Relaxed surfaces of BaCdSbCl (P4/nmm)

Miller indices refer to the conventional cell with roughly a = 4.8 Å, c = 10.7 Å. A slab's termination, or an adsorbate's site, needn't be the most stable one. Unless it was free, the lattice is the bulk crystal's, which may come from another functional.

A (102) slab (6 Ba, 6 Cd, 6 Cl and 6 Sb atoms), relaxed in r2SCAN:
24
Lattice="4.8053 0 0 0 14.3109 0 0 0 24.7012" pbc="T T F"
Cl 1.201 4.71 7.494
Cd 1.201 11.794 8.287
Ba 1.201 1.655 8.508
Sb 1.201 8.958 8.62
Ba 3.604 6.181 8.969
Sb 3.604 13.187 8.958
Cl 3.604 3.148 9.56
Cd 3.604 10.179 9.834
Cl 1.201 1.498 11.474
Cd 1.201 8.66 11.556
Sb 1.201 5.725 11.877
Ba 1.201 12.691 11.988
Ba 3.604 3.023 12.713
Sb 3.604 9.989 12.824
Cd 3.604 7.054 13.145
Cl 3.604 14.215 13.228
Cd 1.201 5.535 14.867
Cl 1.201 12.566 15.141
Sb 1.201 2.527 15.744
Ba 1.201 9.533 15.732
Sb 3.604 6.755 16.081
Ba 3.604 14.059 16.193
Cd 3.604 3.92 16.414
Cl 3.604 11.004 17.207

A (101) slab (6 Ba, 6 Cd, 6 Cl and 6 Sb atoms), relaxed in r2SCAN:
24
Lattice="4.8053 0 0 0 11.6417 0 0 0 28.195" pbc="T T F"
Sb 1.201 7.704 8.041
Cl 1.201 3.25 8.264
Cd 3.604 8.847 8.919
Ba 3.604 5.028 9.204
Ba 1.201 0.579 10.065
Cl 3.604 2.334 10.679
Cd 1.201 8.134 10.916
Sb 3.604 9.906 11.636
Sb 1.201 5.556 12.318
Cl 1.201 1.363 12.969
Cd 3.604 7.215 12.978
Ba 3.604 3.14 13.784
Ba 1.201 10.226 14.411
Cl 3.604 0.362 15.226
Cd 1.201 6.151 15.217
Sb 3.604 7.81 15.877
Sb 1.201 3.46 16.559
Cd 3.604 5.232 17.279
Cl 1.201 11.032 17.516
Ba 3.604 1.146 18.13
Ba 1.201 8.338 18.991
Cd 1.201 4.519 19.276
Cl 3.604 10.116 19.93
Sb 3.604 5.662 20.154

A (103) slab (8 Ba, 8 Cd, 8 Cl and 8 Sb atoms), relaxed in r2SCAN:
32
Lattice="4.8053 0 0 0 17.8956 0 0 0 25.7654" pbc="T T F"
Cl 3.604 16.937 7.427
Sb 1.201 4.276 8.194
Cd 1.201 7.108 8.304
Ba 3.604 1.728 8.445
Cl 1.201 14.04 8.582
Ba 1.201 11.041 9.236
Sb 3.604 8.289 9.262
Cd 3.604 5.283 9.643
Ba 3.604 15.412 9.992
Cl 3.604 12.35 10.544
Sb 1.201 0.434 10.765
Cd 1.201 3.415 11.075
Cl 1.201 10.357 12.139
Ba 1.201 7.208 12.175
Cd 3.604 1.475 12.27
Sb 3.604 4.408 12.513
Sb 1.201 14.441 13.253
Cd 1.201 17.374 13.495
Cl 3.604 8.491 13.626
Ba 3.604 11.641 13.59
Cd 3.604 15.434 14.691
Sb 3.604 0.519 15
Cl 1.201 6.499 15.221
Ba 1.201 3.437 15.773
Cd 1.201 13.565 16.122
Ba 3.604 7.808 16.53
Sb 1.201 10.56 16.503
Cl 3.604 4.809 17.183
Ba 1.201 17.12 17.321
Cd 3.604 11.741 17.461
Sb 3.604 14.573 17.572
Cl 1.201 1.912 18.339

A (201) slab (10 Ba, 10 Cd, 10 Cl and 10 Sb atoms), relaxed in r2SCAN with the first 14 atoms held:
40
Lattice="4.8053 0 0 0 21.7449 0 0 0 27.5162" pbc="T T F"
Sb 3.604 21.603 11.804
Ba 1.201 12.299 12.159
Cl 1.201 3.312 12.586
Cl 3.604 14.185 12.586
Ba 3.604 5.199 13.014
Sb 1.201 17.639 13.369
Cd 1.201 8.483 13.758
Cd 3.604 19.356 13.758
Sb 3.604 10.2 14.147
Ba 1.201 0.895 14.502
Cl 3.604 2.781 14.93
Cl 1.201 13.654 14.93
Ba 3.604 15.54 15.357
Sb 1.201 6.236 15.712
Cl 1.201 6.112 6.856
Ba 3.604 6.636 8.46
Sb 1.201 18.911 8.603
Sb 3.604 10.915 9.347
Cd 3.604 20.161 9.255
Cd 1.201 9.527 9.481
Cl 3.604 3.625 9.558
Ba 1.201 1.7 10.012
Cl 1.201 14.694 9.961
Ba 3.604 16.471 10.497
Sb 1.201 7.083 11.168
Cd 1.201 19.724 11.383
Cd 3.604 8.994 11.519
Cd 1.201 18.845 15.997
Cd 3.604 8.115 16.133
Sb 3.604 20.756 16.348
Ba 1.201 11.368 17.02
Ba 3.604 4.393 17.504
Cl 3.604 13.145 17.555
Cl 1.201 2.469 17.958
Cd 3.604 18.311 18.035
Sb 1.201 16.924 18.169
Cd 1.201 7.678 18.261
Sb 3.604 8.928 18.913
Ba 1.201 21.203 19.056
Cl 3.604 21.727 20.66
